Relaxed surfaces of ZrNi2Ge (Pnma)

Miller indices refer to the conventional cell with roughly a = 6.8 Å, b = 6.5 Å, c = 5.1 Å. A slab's termination, or an adsorbate's site, needn't be the most stable one. Unless it was free, the lattice is the bulk crystal's, which may come from another functional.

A (101) slab with H added as an adsorbate (12 Ge, 1 H, 24 Ni and 12 Zr atoms), relaxed in r2SCAN with the first 24 atoms held:
49
Lattice="6.3588 0 0 0 8.709 0 0 0 26.5361" pbc="T T F"
Zr 4.769 6.837 6.52
Ge 1.59 5.773 6.627
Ni 3.599 0.589 6.908
Ni 5.94 0.589 6.908
Zr 1.59 2.926 6.876
Ge 4.769 2.639 7.356
Ni 3.497 4.6 7.665
Ni 6.042 4.6 7.665
Ge 1.59 0.334 7.928
Ni 0.323 7.106 8.267
Ni 2.856 7.106 8.267
Ni 0.319 2.254 9.001
Ni 2.861 2.254 9.001
Zr 4.769 0.243 9.126
Ge 4.769 6.018 9.104
Zr 1.59 5.093 9.513
Zr 4.769 3.562 10.339
Zr 1.59 8.555 10.722
Ge 1.59 2.721 10.923
Ni 3.503 6.508 10.941
Ni 6.035 6.508 10.941
Ni 3.503 1.555 11.651
Ni 6.035 1.555 11.651
Ge 4.769 8.323 11.839
Ge 1.59 6.131 12.188
Ni 0.323 4.191 12.397
Ni 2.856 4.191 12.397
Ge 4.769 3.027 13.129
Ni 0.321 7.939 13.09
Ni 2.858 7.939 13.09
Zr 4.769 5.902 13.328
Zr 1.59 2.18 13.684
Zr 4.769 0.64 14.517
Zr 1.59 5.507 14.898
Ge 1.59 8.433 14.915
Ni 3.491 3.512 15.056
Ni 6.047 3.512 15.056
Ni 3.497 7.328 15.751
Ni 6.041 7.328 15.751
Ge 4.769 5.412 16.15
Ni 0.309 1.128 16.359
Ni 2.871 1.128 16.359
Ge 1.59 3.062 16.634
Zr 4.769 2.796 17.169
Ni 0.409 5.09 17.16
Ni 2.77 5.09 17.16
Ge 4.769 8.643 17.411
Zr 1.59 7.7 17.507
H 1.59 5.626 18.172

A (101) slab with H added as an adsorbate (12 Ge, 1 H, 24 Ni and 12 Zr atoms), relaxed in r2SCAN with the first 24 atoms held:
49
Lattice="6.3588 0 0 0 8.709 0 0 0 26.5361" pbc="T T F"
Zr 4.769 6.837 6.52
Ge 1.59 5.773 6.627
Ni 3.599 0.589 6.908
Ni 5.94 0.589 6.908
Zr 1.59 2.926 6.876
Ge 4.769 2.639 7.356
Ni 3.497 4.6 7.665
Ni 6.042 4.6 7.665
Ge 1.59 0.334 7.928
Ni 0.323 7.106 8.267
Ni 2.856 7.106 8.267
Ni 0.319 2.254 9.001
Ni 2.861 2.254 9.001
Zr 4.769 0.243 9.126
Ge 4.769 6.018 9.104
Zr 1.59 5.093 9.513
Zr 4.769 3.562 10.339
Zr 1.59 8.555 10.722
Ge 1.59 2.721 10.923
Ni 3.503 6.508 10.941
Ni 6.035 6.508 10.941
Ni 3.503 1.555 11.651
Ni 6.035 1.555 11.651
Ge 4.769 8.323 11.839
Ge 1.59 6.13 12.205
Ni 0.324 4.184 12.384
Ni 2.856 4.183 12.381
Ge 4.769 3.026 13.117
Ni 0.327 7.963 13.097
Ni 2.851 7.957 13.088
Zr 4.76 5.9 13.278
Zr 1.59 2.169 13.697
Zr 4.748 0.651 14.532
Zr 1.551 5.495 14.91
Ge 1.616 8.416 14.945
Ni 6.054 3.491 15.041
Ni 3.52 3.473 15.052
Ni 3.509 7.328 15.808
Ni 6.034 7.338 15.756
Ge 4.798 5.406 16.055
Ni 0.335 1.148 16.338
Ni 2.865 1.099 16.423
Ge 1.641 3.091 16.648
Ni 2.743 5.16 17.048
Zr 4.862 2.842 17.218
Ni 0.333 5.025 17.294
Ge 4.818 8.694 17.407
Zr 1.511 7.547 17.518
H 5.863 4.227 18.417

A (101) slab with H added as an adsorbate (12 Ge, 1 H, 24 Ni and 12 Zr atoms), relaxed in r2SCAN with the first 24 atoms held:
49
Lattice="6.3588 0 0 0 8.709 0 0 0 26.5361" pbc="T T F"
Zr 4.769 6.837 6.52
Ge 1.59 5.773 6.627
Ni 3.599 0.589 6.908
Ni 5.94 0.589 6.908
Zr 1.59 2.926 6.876
Ge 4.769 2.639 7.356
Ni 3.497 4.6 7.665
Ni 6.042 4.6 7.665
Ge 1.59 0.334 7.928
Ni 0.323 7.106 8.267
Ni 2.856 7.106 8.267
Ni 0.319 2.254 9.001
Ni 2.861 2.254 9.001
Zr 4.769 0.243 9.126
Ge 4.769 6.018 9.104
Zr 1.59 5.093 9.513
Zr 4.769 3.562 10.339
Zr 1.59 8.555 10.722
Ge 1.59 2.721 10.923
Ni 3.503 6.508 10.941
Ni 6.035 6.508 10.941
Ni 3.503 1.555 11.651
Ni 6.035 1.555 11.651
Ge 4.769 8.323 11.839
Ge 1.59 6.122 12.228
Ni 0.325 4.173 12.385
Ni 2.854 4.173 12.385
Ge 4.769 3.018 13.122
Ni 0.329 7.963 13.091
Ni 2.85 7.963 13.091
Zr 4.769 5.897 13.222
Zr 1.59 2.158 13.708
Zr 4.769 0.645 14.535
Zr 1.59 5.481 14.966
Ge 1.59 8.403 14.95
Ni 3.491 3.464 15.054
Ni 6.047 3.464 15.054
Ni 3.503 7.32 15.802
Ni 6.035 7.32 15.802
Ge 4.769 5.385 15.933
Ni 0.326 1.115 16.39
Ni 2.854 1.115 16.39
Ge 1.59 3.094 16.712
Zr 4.769 2.808 17.203
Ni 0.33 5.097 17.183
Ni 2.849 5.097 17.183
Ge 4.769 8.662 17.417
Zr 1.59 7.561 17.53
H 4.769 4.627 18.154

A (101) slab with CO added as an adsorbate (1 C, 12 Ge, 24 Ni, 1 O and 12 Zr atoms), relaxed in r2SCAN with the first 24 atoms held:
50
Lattice="6.3588 0 0 0 8.709 0 0 0 26.5361" pbc="T T F"
Zr 4.769 6.837 6.52
Ge 1.59 5.773 6.627
Ni 3.599 0.589 6.908
Ni 5.94 0.589 6.908
Zr 1.59 2.926 6.876
Ge 4.769 2.639 7.356
Ni 3.497 4.6 7.665
Ni 6.042 4.6 7.665
Ge 1.59 0.334 7.928
Ni 0.323 7.106 8.267
Ni 2.856 7.106 8.267
Ni 0.319 2.254 9.001
Ni 2.861 2.254 9.001
Zr 4.769 0.243 9.126
Ge 4.769 6.018 9.104
Zr 1.59 5.093 9.513
Zr 4.769 3.562 10.339
Zr 1.59 8.555 10.722
Ge 1.59 2.721 10.923
Ni 3.503 6.508 10.941
Ni 6.035 6.508 10.941
Ni 3.503 1.555 11.651
Ni 6.035 1.555 11.651
Ge 4.769 8.323 11.839
Ge 1.594 6.132 12.194
Ni 0.321 4.192 12.393
Ni 2.858 4.194 12.393
Ge 4.767 3.032 13.126
Ni 0.328 7.947 13.082
Ni 2.861 7.953 13.106
Zr 4.774 5.907 13.339
Zr 1.605 2.176 13.668
Zr 4.814 0.634 14.504
Zr 1.581 5.543 14.894
Ge 1.552 8.437 14.935
Ni 3.485 3.573 15.045
Ni 6.031 3.562 15.045
Ni 3.511 7.345 15.679
Ni 6.037 7.338 15.811
Ni 2.893 1.235 16.226
Ge 4.731 5.434 16.202
Ni 0.295 1.095 16.435
Ge 1.539 3.049 16.534
Zr 4.772 2.83 17.179
Ni 0.355 4.965 17.252
Ni 2.717 5.018 17.252
Ge 4.689 8.684 17.401
Zr 1.849 7.912 17.598
C 1.467 5.738 18.427
O 1.565 6.594 19.335

A (101) slab with CO added as an adsorbate (1 C, 12 Ge, 24 Ni, 1 O and 12 Zr atoms), relaxed in r2SCAN with the first 24 atoms held:
50
Lattice="6.3588 0 0 0 8.709 0 0 0 26.5361" pbc="T T F"
Zr 4.769 6.837 6.52
Ge 1.59 5.773 6.627
Ni 3.599 0.589 6.908
Ni 5.94 0.589 6.908
Zr 1.59 2.926 6.876
Ge 4.769 2.639 7.356
Ni 3.497 4.6 7.665
Ni 6.042 4.6 7.665
Ge 1.59 0.334 7.928
Ni 0.323 7.106 8.267
Ni 2.856 7.106 8.267
Ni 0.319 2.254 9.001
Ni 2.861 2.254 9.001
Zr 4.769 0.243 9.126
Ge 4.769 6.018 9.104
Zr 1.59 5.093 9.513
Zr 4.769 3.562 10.339
Zr 1.59 8.555 10.722
Ge 1.59 2.721 10.923
Ni 3.503 6.508 10.941
Ni 6.035 6.508 10.941
Ni 3.503 1.555 11.651
Ni 6.035 1.555 11.651
Ge 4.769 8.323 11.839
Ge 1.597 6.128 12.211
Ni 0.325 4.188 12.381
Ni 2.857 4.174 12.385
Ge 4.787 3.027 13.127
Ni 0.33 7.963 13.079
Ni 2.849 7.968 13.103
Zr 4.756 5.902 13.276
Zr 1.588 2.148 13.685
Zr 4.786 0.64 14.529
Zr 1.549 5.494 14.918
Ni 3.491 3.467 15.027
Ge 1.559 8.393 14.954
Ni 6.039 3.482 15.092
Ni 3.499 7.327 15.762
Ni 6.027 7.341 15.844
Ge 4.77 5.392 16.037
Ni 2.841 1.145 16.313
Ni 0.296 1.111 16.407
Ge 1.591 3.074 16.63
Ni 2.753 5.117 17.057
Zr 4.735 2.818 17.194
Ni 0.333 5.034 17.287
Ge 4.686 8.701 17.399
Zr 1.636 7.666 17.598
C 0.501 5.766 18.839
O 0.879 6.709 19.505

A (101) slab with CO added as an adsorbate (1 C, 12 Ge, 24 Ni, 1 O and 12 Zr atoms), relaxed in r2SCAN with the first 24 atoms held:
50
Lattice="6.3588 0 0 0 8.709 0 0 0 26.5361" pbc="T T F"
Zr 4.769 6.837 6.52
Ge 1.59 5.773 6.627
Ni 3.599 0.589 6.908
Ni 5.94 0.589 6.908
Zr 1.59 2.926 6.876
Ge 4.769 2.639 7.356
Ni 3.497 4.6 7.665
Ni 6.042 4.6 7.665
Ge 1.59 0.334 7.928
Ni 0.323 7.106 8.267
Ni 2.856 7.106 8.267
Ni 0.319 2.254 9.001
Ni 2.861 2.254 9.001
Zr 4.769 0.243 9.126
Ge 4.769 6.018 9.104
Zr 1.59 5.093 9.513
Zr 4.769 3.562 10.339
Zr 1.59 8.555 10.722
Ge 1.59 2.721 10.923
Ni 3.503 6.508 10.941
Ni 6.035 6.508 10.941
Ni 3.503 1.555 11.651
Ni 6.035 1.555 11.651
Ge 4.769 8.323 11.839
Ge 1.593 6.128 12.213
Ni 0.322 4.183 12.38
Ni 2.858 4.177 12.381
Ge 4.778 3.023 13.128
Ni 0.328 7.965 13.089
Ni 2.851 7.964 13.094
Zr 4.758 5.899 13.263
Zr 1.595 2.16 13.689
Zr 4.772 0.643 14.54
Zr 1.544 5.498 14.919
Ge 1.589 8.412 14.945
Ni 3.502 3.469 15.046
Ni 6.047 3.469 15.084
Ni 3.505 7.326 15.802
Ni 6.041 7.324 15.803
Ge 4.795 5.379 16.012
Ni 0.31 1.138 16.378
Ni 2.854 1.107 16.388
Ge 1.619 3.09 16.633
Ni 2.745 5.163 17.038
Zr 4.746 2.785 17.252
Ni 0.327 5.054 17.355
Ge 4.775 8.662 17.422
Zr 1.568 7.604 17.533
C 5.851 4.501 18.765
O 5.108 3.825 19.411

A (201) slab with H added as an adsorbate (12 Ge, 1 H, 24 Ni and 12 Zr atoms), relaxed in r2SCAN with the first 24 atoms held:
49
Lattice="6.3588 0 0 0 12.3777 0 0 0 23.4625" pbc="T T F"
Ni 3.62 1.722 6.371
Ni 5.918 1.722 6.371
Ge 1.59 0.944 6.881
Zr 1.59 3.721 7.112
Ge 4.769 10.095 7.07
Ni 0.329 11.462 7.258
Ni 2.85 11.462 7.258
Ge 4.769 3.375 7.522
Zr 1.59 9.22 7.584
Ge 1.59 6.487 7.753
Zr 4.769 7.463 7.973
Zr 4.769 0.482 8.32
Ni 3.471 5.064 8.427
Ni 6.067 5.064 8.427
Ni 0.319 2.347 8.819
Ni 2.86 2.347 8.819
Ni 3.527 9.875 9.167
Ni 6.012 9.875 9.167
Zr 1.59 12.009 9.626
Ni 0.324 7.34 9.784
Ni 2.855 7.34 9.784
Ge 4.769 5.952 10.234
Zr 1.59 5.021 10.374
Ge 1.59 9.245 10.36
Zr 4.769 3.188 10.586
Ge 4.761 11.345 10.598
Ge 1.587 2.259 10.728
Ni 3.503 0.868 11.17
Ni 6.033 0.869 11.18
Zr 4.771 8.59 11.321
Ni 0.347 10.715 11.783
Ni 2.828 10.722 11.803
Ni 3.492 5.863 12.161
Ni 6.046 5.883 12.161
Ni 0.289 3.137 12.537
Ni 2.887 3.157 12.524
Zr 1.608 7.738 12.645
Zr 1.588 0.753 12.989
Ge 4.755 1.721 13.212
Ge 1.575 4.835 13.421
Zr 4.787 11.381 13.365
Ni 6.017 9.114 13.689
Ni 3.511 9.153 13.714
Zr 4.765 4.474 13.849
Ge 1.567 10.495 13.883
Ge 4.74 7.243 14.017
Ni 0.419 6.518 14.591
Ni 2.728 6.479 14.615
H 1.57 6.851 15.657

A (201) slab with H added as an adsorbate (12 Ge, 1 H, 24 Ni and 12 Zr atoms), relaxed in r2SCAN with the first 24 atoms held:
49
Lattice="6.3588 0 0 0 12.3777 0 0 0 23.4625" pbc="T T F"
Ni 3.62 1.722 6.371
Ni 5.918 1.722 6.371
Ge 1.59 0.944 6.881
Zr 1.59 3.721 7.112
Ge 4.769 10.095 7.07
Ni 0.329 11.462 7.258
Ni 2.85 11.462 7.258
Ge 4.769 3.375 7.522
Zr 1.59 9.22 7.584
Ge 1.59 6.487 7.753
Zr 4.769 7.463 7.973
Zr 4.769 0.482 8.32
Ni 3.471 5.064 8.427
Ni 6.067 5.064 8.427
Ni 0.319 2.347 8.819
Ni 2.86 2.347 8.819
Ni 3.527 9.875 9.167
Ni 6.012 9.875 9.167
Zr 1.59 12.009 9.626
Ni 0.324 7.34 9.784
Ni 2.855 7.34 9.784
Ge 4.769 5.952 10.234
Zr 1.59 5.021 10.374
Ge 1.59 9.245 10.36
Zr 4.75 3.192 10.585
Ge 4.796 11.348 10.605
Ge 1.605 2.254 10.729
Ni 6.025 0.891 11.134
Ni 3.495 0.856 11.224
Zr 4.768 8.593 11.319
Ni 2.838 10.689 11.742
Ni 0.362 10.771 11.847
Ni 3.513 5.955 12.135
Ni 6.052 5.823 12.156
Ni 0.311 3.213 12.489
Ni 2.883 3.043 12.586
Zr 1.492 7.739 12.668
Zr 1.508 0.744 12.997
Ge 4.853 1.752 13.199
Ge 1.715 4.854 13.394
Zr 4.626 11.404 13.382
Ni 3.553 9.016 13.658
Ni 6.054 9.311 13.758
Zr 4.816 4.506 13.932
Ge 1.739 10.499 13.904
Ge 5.02 7.28 13.982
Ni 2.823 6.646 14.477
Ni 0.458 6.126 14.805
H 5.911 5.082 15.607

A (201) slab (12 Ge, 24 Ni and 12 Zr atoms), relaxed in r2SCAN with the first 24 atoms held:
48
Lattice="6.3588 0 0 0 12.3777 0 0 0 23.4625" pbc="T T F"
Ni 3.62 1.722 6.371
Ni 5.918 1.722 6.371
Ge 1.59 0.944 6.881
Zr 1.59 3.721 7.112
Ge 4.769 10.095 7.07
Ni 0.329 11.462 7.258
Ni 2.85 11.462 7.258
Ge 4.769 3.375 7.522
Zr 1.59 9.22 7.584
Ge 1.59 6.487 7.753
Zr 4.769 7.463 7.973
Zr 4.769 0.482 8.32
Ni 3.471 5.064 8.427
Ni 6.067 5.064 8.427
Ni 0.319 2.347 8.819
Ni 2.86 2.347 8.819
Ni 3.527 9.875 9.167
Ni 6.012 9.875 9.167
Zr 1.59 12.009 9.626
Ni 0.324 7.34 9.784
Ni 2.855 7.34 9.784
Ge 4.769 5.952 10.234
Zr 1.59 5.021 10.374
Ge 1.59 9.245 10.36
Zr 4.77 3.19 10.586
Ge 4.764 11.344 10.603
Ge 1.587 2.26 10.73
Ni 3.504 0.874 11.169
Ni 6.035 0.87 11.181
Zr 4.771 8.584 11.331
Ni 0.346 10.708 11.785
Ni 2.83 10.723 11.806
Ni 3.497 5.859 12.143
Ni 6.038 5.882 12.143
Ni 0.286 3.141 12.54
Ni 2.886 3.16 12.531
Zr 1.609 7.731 12.645
Zr 1.599 0.75 12.989
Ge 4.755 1.726 13.203
Ge 1.571 4.839 13.441
Zr 4.797 11.373 13.378
Ni 6.024 9.103 13.698
Ni 3.503 9.16 13.717
Zr 4.768 4.491 13.85
Ge 1.562 10.5 13.894
Ge 4.726 7.264 14.053
Ni 0.417 6.516 14.577
Ni 2.717 6.464 14.616

A (201) slab with CO added as an adsorbate (1 C, 12 Ge, 24 Ni, 1 O and 12 Zr atoms), relaxed in r2SCAN with the first 24 atoms held:
50
Lattice="6.3588 0 0 0 12.3777 0 0 0 23.4625" pbc="T T F"
Ni 3.62 1.722 6.371
Ni 5.918 1.722 6.371
Ge 1.59 0.944 6.881
Zr 1.59 3.721 7.112
Ge 4.769 10.095 7.07
Ni 0.329 11.462 7.258
Ni 2.85 11.462 7.258
Ge 4.769 3.375 7.522
Zr 1.59 9.22 7.584
Ge 1.59 6.487 7.753
Zr 4.769 7.463 7.973
Zr 4.769 0.482 8.32
Ni 3.471 5.064 8.427
Ni 6.067 5.064 8.427
Ni 0.319 2.347 8.819
Ni 2.86 2.347 8.819
Ni 3.527 9.875 9.167
Ni 6.012 9.875 9.167
Zr 1.59 12.009 9.626
Ni 0.324 7.34 9.784
Ni 2.855 7.34 9.784
Ge 4.769 5.952 10.234
Zr 1.59 5.021 10.374
Ge 1.59 9.245 10.36
Zr 4.769 3.188 10.583
Ge 4.769 11.343 10.597
Ge 1.59 2.26 10.725
Ni 3.504 0.868 11.173
Ni 6.034 0.868 11.173
Zr 4.769 8.587 11.328
Ni 0.347 10.714 11.797
Ni 2.833 10.714 11.797
Ni 3.495 5.876 12.171
Ni 6.044 5.876 12.171
Ni 0.293 3.143 12.526
Ni 2.886 3.143 12.526
Zr 1.59 7.747 12.625
Zr 1.59 0.77 12.991
Ge 4.769 1.727 13.21
Ge 1.59 4.835 13.422
Zr 4.769 11.385 13.367
Ni 3.512 9.131 13.709
Ni 6.026 9.131 13.709
Zr 4.769 4.474 13.868
Ge 1.59 10.507 13.871
Ge 4.769 7.244 14.048
Ni 0.437 6.501 14.643
Ni 2.743 6.501 14.643
C 1.59 7.137 15.953
O 1.59 7.571 17.036

A (201) slab with CO added as an adsorbate (1 C, 12 Ge, 24 Ni, 1 O and 12 Zr atoms), relaxed in r2SCAN with the first 24 atoms held:
50
Lattice="6.3588 0 0 0 12.3777 0 0 0 23.4625" pbc="T T F"
Ni 3.62 1.722 6.371
Ni 5.918 1.722 6.371
Ge 1.59 0.944 6.881
Zr 1.59 3.721 7.112
Ge 4.769 10.095 7.07
Ni 0.329 11.462 7.258
Ni 2.85 11.462 7.258
Ge 4.769 3.375 7.522
Zr 1.59 9.22 7.584
Ge 1.59 6.487 7.753
Zr 4.769 7.463 7.973
Zr 4.769 0.482 8.32
Ni 3.471 5.064 8.427
Ni 6.067 5.064 8.427
Ni 0.319 2.347 8.819
Ni 2.86 2.347 8.819
Ni 3.527 9.875 9.167
Ni 6.012 9.875 9.167
Zr 1.59 12.009 9.626
Ni 0.324 7.34 9.784
Ni 2.855 7.34 9.784
Ge 4.769 5.952 10.234
Zr 1.59 5.021 10.374
Ge 1.59 9.245 10.36
Zr 4.76 3.188 10.581
Ge 4.79 11.352 10.606
Ge 1.598 2.259 10.732
Ni 6.025 0.888 11.134
Ni 3.492 0.866 11.225
Zr 4.757 8.598 11.304
Ni 2.83 10.698 11.738
Ni 0.358 10.773 11.844
Ni 3.526 5.968 12.142
Ni 6.054 5.81 12.186
Ni 0.295 3.213 12.504
Ni 2.883 3.039 12.592
Zr 1.475 7.741 12.67
Zr 1.505 0.737 12.999
Ge 4.856 1.737 13.207
Ge 1.728 4.867 13.35
Zr 4.617 11.394 13.385
Ni 3.549 9.01 13.656
Ni 6.05 9.319 13.76
Zr 4.725 4.49 13.895
Ge 1.738 10.493 13.904
Ge 5.016 7.282 13.974
Ni 2.829 6.635 14.488
Ni 0.418 6.066 14.821
C 0.087 5.168 16.267
O 6.286 4.588 17.252

A (110) slab with H added as an adsorbate (16 Ge, 1 H, 32 Ni and 16 Zr atoms), relaxed in r2SCAN with the first 32 atoms held:
65
Lattice="-10.1562 0 0 -5.0781 -9.5128 0 0 0 23.2322" pbc="T T F"
Ge -6.982 -2.877 6.104
Ge -1.904 -2.877 6.104
Ni -10.692 -1.098 6.523
Ni -5.614 -1.098 6.523
Ge -14.536 -8.708 6.868
Ge -9.458 -8.708 6.868
Zr -12.027 -7.627 6.881
Zr -6.949 -7.627 6.881
Ni -12.409 -5.081 6.919
Ni -7.331 -5.081 6.919
Zr -9.482 -3.516 7.109
Zr -4.404 -3.516 7.109
Ni -9.47 -6.356 7.16
Ni -4.392 -6.356 7.16
Ni -8.094 -1.082 7.288
Ni -3.016 -1.082 7.288
Ni -7.19 -3.201 8.61
Ni -2.112 -3.201 8.61
Ge -10.968 -5.206 8.735
Ge -5.89 -5.206 8.735
Ni -13.279 -8.667 8.994
Ni -8.201 -8.667 8.994
Ni -10.635 -7.65 9.049
Ni -5.557 -7.65 9.049
Zr -5.796 -0.749 8.955
Zr -0.718 -0.749 8.955
Zr -8.398 -5.988 9.5
Zr -3.319 -5.988 9.5
Ni -9.611 -3.461 9.714
Ni -4.533 -3.461 9.714
Ge -8.335 -1.459 9.798
Ge -3.257 -1.459 9.798
Ge -11.976 -8.038 10.942
Ge -6.895 -8.046 10.937
Ni -10.687 -6.048 11.022
Ni -5.614 -6.044 11.022
Zr -11.907 -3.531 11.198
Zr -6.835 -3.529 11.236
Ni -9.694 -1.866 11.684
Ni -4.602 -1.862 11.679
Ni -1.95 -0.851 11.733
Ni -7.03 -0.842 11.726
Zr -14.512 -8.756 11.772
Zr -9.435 -8.765 11.763
Ge -9.349 -4.293 12.02
Ge -4.253 -4.292 12.002
Ni -13.114 -6.29 12.129
Ni -8.052 -6.311 12.125
Ni -12.21 -8.442 13.441
Ni -7.144 -8.437 13.439
Zr -10.814 -6.053 13.609
Zr -5.745 -5.995 13.619
Ni -5.756 -3.17 13.586
Ni -10.84 -3.142 13.611
Ni -7.901 -4.447 13.827
Zr -8.281 -1.901 13.837
Zr -3.213 -1.862 13.84
Ni -2.845 -4.468 13.858
Ge -5.774 -0.813 13.852
Ge -0.69 -0.793 13.853
Ni -9.608 -8.433 14.206
Ni -4.55 -8.413 14.205
Ge -13.321 -6.67 14.624
Ge -8.239 -6.653 14.635
H -1.89 -3.505 14.7

A (110) slab with H added as an adsorbate (16 Ge, 1 H, 32 Ni and 16 Zr atoms), relaxed in r2SCAN with the first 32 atoms held:
65
Lattice="-10.1562 0 0 -5.0781 -9.5128 0 0 0 23.2322" pbc="T T F"
Ge -6.982 -2.877 6.104
Ge -1.904 -2.877 6.104
Ni -10.692 -1.098 6.523
Ni -5.614 -1.098 6.523
Ge -14.536 -8.708 6.868
Ge -9.458 -8.708 6.868
Zr -12.027 -7.627 6.881
Zr -6.949 -7.627 6.881
Ni -12.409 -5.081 6.919
Ni -7.331 -5.081 6.919
Zr -9.482 -3.516 7.109
Zr -4.404 -3.516 7.109
Ni -9.47 -6.356 7.16
Ni -4.392 -6.356 7.16
Ni -8.094 -1.082 7.288
Ni -3.016 -1.082 7.288
Ni -7.19 -3.201 8.61
Ni -2.112 -3.201 8.61
Ge -10.968 -5.206 8.735
Ge -5.89 -5.206 8.735
Ni -13.279 -8.667 8.994
Ni -8.201 -8.667 8.994
Ni -10.635 -7.65 9.049
Ni -5.557 -7.65 9.049
Zr -5.796 -0.749 8.955
Zr -0.718 -0.749 8.955
Zr -8.398 -5.988 9.5
Zr -3.319 -5.988 9.5
Ni -9.611 -3.461 9.714
Ni -4.533 -3.461 9.714
Ge -8.335 -1.459 9.798
Ge -3.257 -1.459 9.798
Ge -11.976 -8.062 10.933
Ge -6.899 -8.033 10.936
Ni -10.713 -6.061 11.025
Ni -5.614 -6.039 11.018
Zr -6.838 -3.515 11.241
Zr -11.903 -3.512 11.254
Ni -9.664 -1.887 11.698
Ni -4.595 -1.865 11.681
Ni -7.017 -0.846 11.727
Ni -1.956 -0.84 11.704
Zr -14.515 -8.762 11.773
Zr -9.432 -8.747 11.787
Ge -9.351 -4.339 11.95
Ge -4.259 -4.3 12.009
Ni -13.117 -6.322 12.119
Ni -8.004 -6.263 12.14
Ni -12.207 -8.455 13.445
Ni -7.114 -8.443 13.404
Zr -10.798 -6.011 13.648
Zr -5.762 -5.971 13.628
Ni -5.813 -3.181 13.576
Ni -10.693 -3.249 13.715
Ni -2.774 -4.458 13.802
Zr -3.182 -1.942 13.83
Ge -5.736 -0.832 13.843
Ge -0.701 -0.847 13.802
Ni -8.065 -4.423 13.901
Zr -8.269 -1.793 13.892
Ni -4.536 -8.452 14.204
Ni -9.628 -8.431 14.232
Ge -13.324 -6.66 14.608
Ge -8.211 -6.7 14.606
H -9.273 -3.541 14.657

A (110) slab with CO added as an adsorbate (1 C, 16 Ge, 32 Ni, 1 O and 16 Zr atoms), relaxed in r2SCAN with the first 32 atoms held:
66
Lattice="-10.1562 0 0 -5.0781 -9.5128 0 0 0 23.2322" pbc="T T F"
Ge -6.982 -2.877 6.104
Ge -1.904 -2.877 6.104
Ni -10.692 -1.098 6.523
Ni -5.614 -1.098 6.523
Ge -14.536 -8.708 6.868
Ge -9.458 -8.708 6.868
Zr -12.027 -7.627 6.881
Zr -6.949 -7.627 6.881
Ni -12.409 -5.081 6.919
Ni -7.331 -5.081 6.919
Zr -9.482 -3.516 7.109
Zr -4.404 -3.516 7.109
Ni -9.47 -6.356 7.16
Ni -4.392 -6.356 7.16
Ni -8.094 -1.082 7.288
Ni -3.016 -1.082 7.288
Ni -7.19 -3.201 8.61
Ni -2.112 -3.201 8.61
Ge -10.968 -5.206 8.735
Ge -5.89 -5.206 8.735
Ni -13.279 -8.667 8.994
Ni -8.201 -8.667 8.994
Ni -10.635 -7.65 9.049
Ni -5.557 -7.65 9.049
Zr -5.796 -0.749 8.955
Zr -0.718 -0.749 8.955
Zr -8.398 -5.988 9.5
Zr -3.319 -5.988 9.5
Ni -9.611 -3.461 9.714
Ni -4.533 -3.461 9.714
Ge -8.335 -1.459 9.798
Ge -3.257 -1.459 9.798
Ge -11.958 -8.026 10.939
Ge -6.89 -8.033 10.937
Ni -10.685 -6.029 11.026
Ni -5.607 -6.037 11.018
Zr -11.91 -3.495 11.21
Zr -6.826 -3.527 11.238
Zr -14.491 -8.744 11.726
Ni -9.689 -1.886 11.679
Ni -4.565 -1.876 11.72
Ni -7.026 -0.831 11.706
Ni -1.969 -0.83 11.699
Zr -9.424 -8.776 11.752
Ge -9.352 -4.291 12.038
Ge -4.242 -4.292 12.015
Ni -13.13 -6.305 12.119
Ni -8.049 -6.313 12.122
Ni -7.136 -8.491 13.446
Ni -12.205 -8.44 13.431
Zr -10.79 -6.105 13.61
Zr -5.744 -6.012 13.609
Ni -5.766 -3.19 13.586
Ge -0.607 -0.826 13.688
Ni -2.772 -4.5 13.838
Ni -10.764 -3.185 13.773
Ge -5.819 -0.832 13.819
Ni -7.912 -4.502 13.862
Zr -8.278 -1.981 13.854
Zr -3.218 -1.633 14.011
Ni -9.598 -8.498 14.218
Ni -4.558 -8.41 14.175
Ge -13.309 -6.69 14.62
Ge -8.22 -6.727 14.634
C -1.932 -3.404 15.009
O -2.455 -2.699 15.886

A (110) slab with CO added as an adsorbate (1 C, 16 Ge, 32 Ni, 1 O and 16 Zr atoms), relaxed in r2SCAN with the first 32 atoms held:
66
Lattice="-10.1562 0 0 -5.0781 -9.5128 0 0 0 23.2322" pbc="T T F"
Ge -6.982 -2.877 6.104
Ge -1.904 -2.877 6.104
Ni -10.692 -1.098 6.523
Ni -5.614 -1.098 6.523
Ge -14.536 -8.708 6.868
Ge -9.458 -8.708 6.868
Zr -12.027 -7.627 6.881
Zr -6.949 -7.627 6.881
Ni -12.409 -5.081 6.919
Ni -7.331 -5.081 6.919
Zr -9.482 -3.516 7.109
Zr -4.404 -3.516 7.109
Ni -9.47 -6.356 7.16
Ni -4.392 -6.356 7.16
Ni -8.094 -1.082 7.288
Ni -3.016 -1.082 7.288
Ni -7.19 -3.201 8.61
Ni -2.112 -3.201 8.61
Ge -10.968 -5.206 8.735
Ge -5.89 -5.206 8.735
Ni -13.279 -8.667 8.994
Ni -8.201 -8.667 8.994
Ni -10.635 -7.65 9.049
Ni -5.557 -7.65 9.049
Zr -5.796 -0.749 8.955
Zr -0.718 -0.749 8.955
Zr -8.398 -5.988 9.5
Zr -3.319 -5.988 9.5
Ni -9.611 -3.461 9.714
Ni -4.533 -3.461 9.714
Ge -8.335 -1.459 9.798
Ge -3.257 -1.459 9.798
Ge -11.969 -8.028 10.946
Ge -6.889 -8.032 10.941
Ni -10.679 -6.036 11.026
Ni -5.607 -6.031 11.022
Zr -11.906 -3.519 11.189
Zr -6.839 -3.534 11.243
Ni -9.697 -1.874 11.679
Ni -4.604 -1.872 11.68
Ni -7.031 -0.838 11.711
Ni -1.954 -0.844 11.7
Zr -9.429 -8.776 11.758
Zr -14.503 -8.748 11.774
Ge -4.244 -4.28 12.022
Ni -13.103 -6.268 12.128
Ni -8.058 -6.313 12.121
Ge -9.365 -4.287 12.054
Ni -12.21 -8.469 13.44
Ni -7.142 -8.476 13.432
Zr -10.792 -6.132 13.599
Zr -5.752 -6.014 13.613
Ni -5.762 -3.207 13.608
Ni -10.838 -3.204 13.745
Zr -8.294 -1.959 13.836
Zr -3.242 -1.82 13.832
Ge -5.805 -0.845 13.838
Ge -0.679 -0.846 13.768
Ni -7.913 -4.495 13.854
Ni -2.834 -4.494 13.921
Ni -9.599 -8.495 14.214
Ni -4.58 -8.457 14.217
Ge -13.331 -6.724 14.585
Ge -8.226 -6.714 14.638
C -11.952 -3.697 15.191
O -11.836 -3.527 16.356
